Relaxed structures: Pmmn RuB2(100) on P63/mmc BN(0001)

4 cells of RuB2(100) on 13 of BN(0001), with [012] along [7-5-20]; the film is strained by −2.9% and −3.2% in the plane and +2.7% along its normal. The learned potential PET-MAD placed the film on the substrate, for up to three pairs of terminations. DFT then relaxed up to 6 Å on each side of the interface, with the rest of the substrate held and the rest of the film rigid, and the same atoms of each slab alone.

The strained slab of Pmmn RuB2(100) alone (64 B and 32 Ru atoms), relaxed in r2SCAN+rVV10:
96
Lattice="-2.5023 8.6682 0 -6.2557 -6.5011 0 0 0 24" pbc="T T F"
B -6.11 -6.031 6.912
B -4.92 -4.79 6.91
B -2.982 -2.78 6.912
B -1.792 -1.54 6.91
B -5.797 -0.071 6.912
B -4.607 1.169 6.91
B -2.669 3.179 6.912
B -1.479 4.42 6.91
Ru -6.89 -4.087 7.071
Ru -3.762 -0.837 7.071
Ru -6.577 1.872 7.071
Ru -3.449 5.123 7.071
Ru -6.131 -1.684 8.235
Ru -3.004 1.567 8.235
Ru -5.819 4.275 8.235
Ru -2.691 7.526 8.235
B -5.322 -3.706 8.312
B -4.08 -2.415 8.314
B -2.195 -0.456 8.312
B -6.895 0.294 8.314
B -0.953 0.836 8.314
B -5.01 2.253 8.312
B -3.768 3.545 8.314
B -1.882 5.504 8.312
B -6.136 -6.083 9.777
B -4.865 -4.758 9.778
Ru -6.88 -4.094 9.839
B -3.009 -2.833 9.777
B -1.738 -1.507 9.778
Ru -3.752 -0.843 9.839
B -5.824 -0.124 9.777
B -4.553 1.201 9.778
Ru -6.567 1.865 9.839
B -2.696 3.127 9.777
B -1.425 4.452 9.778
Ru -3.439 5.116 9.839
B -5.317 -3.735 11.258
B -4.049 -2.414 11.259
Ru -6.122 -1.688 11.261
B -2.189 -0.484 11.258
B -6.864 0.295 11.259
B -0.921 0.837 11.259
Ru -2.994 1.562 11.261
B -5.004 2.225 11.258
B -3.736 3.546 11.259
Ru -5.809 4.271 11.261
B -1.876 5.475 11.258
Ru -2.681 7.522 11.261
B -6.125 -6.076 12.733
B -4.865 -4.764 12.732
Ru -6.867 -4.1 12.72
B -2.998 -2.826 12.733
B -1.737 -1.514 12.732
Ru -3.739 -0.849 12.72
B -5.813 -0.117 12.733
B -4.552 1.195 12.732
Ru -6.554 1.86 12.72
B -2.685 3.133 12.733
B -1.424 4.446 12.732
Ru -3.426 5.11 12.72
B -5.314 -3.726 14.201
B -4.051 -2.415 14.201
Ru -6.124 -1.687 14.159
B -2.186 -0.476 14.201
B -6.867 0.293 14.201
B -0.924 0.835 14.201
Ru -2.996 1.564 14.159
B -5.001 2.233 14.201
B -3.739 3.544 14.201
Ru -5.811 4.273 14.159
B -1.873 5.484 14.201
Ru -2.683 7.524 14.159
B -6.106 -6.074 15.684
B -4.868 -4.785 15.684
Ru -6.857 -4.11 15.72
B -2.979 -2.824 15.684
B -1.74 -1.535 15.684
Ru -3.729 -0.86 15.72
B -5.794 -0.115 15.684
B -4.555 1.174 15.684
Ru -6.545 1.849 15.72
B -2.666 3.136 15.684
B -1.427 4.425 15.684
Ru -3.417 5.1 15.72
Ru -6.14 -1.673 16.96
Ru -3.012 1.577 16.96
Ru -5.827 4.286 16.96
Ru -2.699 7.537 16.96
B -5.289 -3.676 17.059
B -4.103 -2.447 17.058
B -2.161 -0.426 17.059
B -6.918 0.262 17.058
B -0.975 0.804 17.058
B -4.976 2.283 17.059
B -3.79 3.513 17.058
B -1.848 5.534 17.059
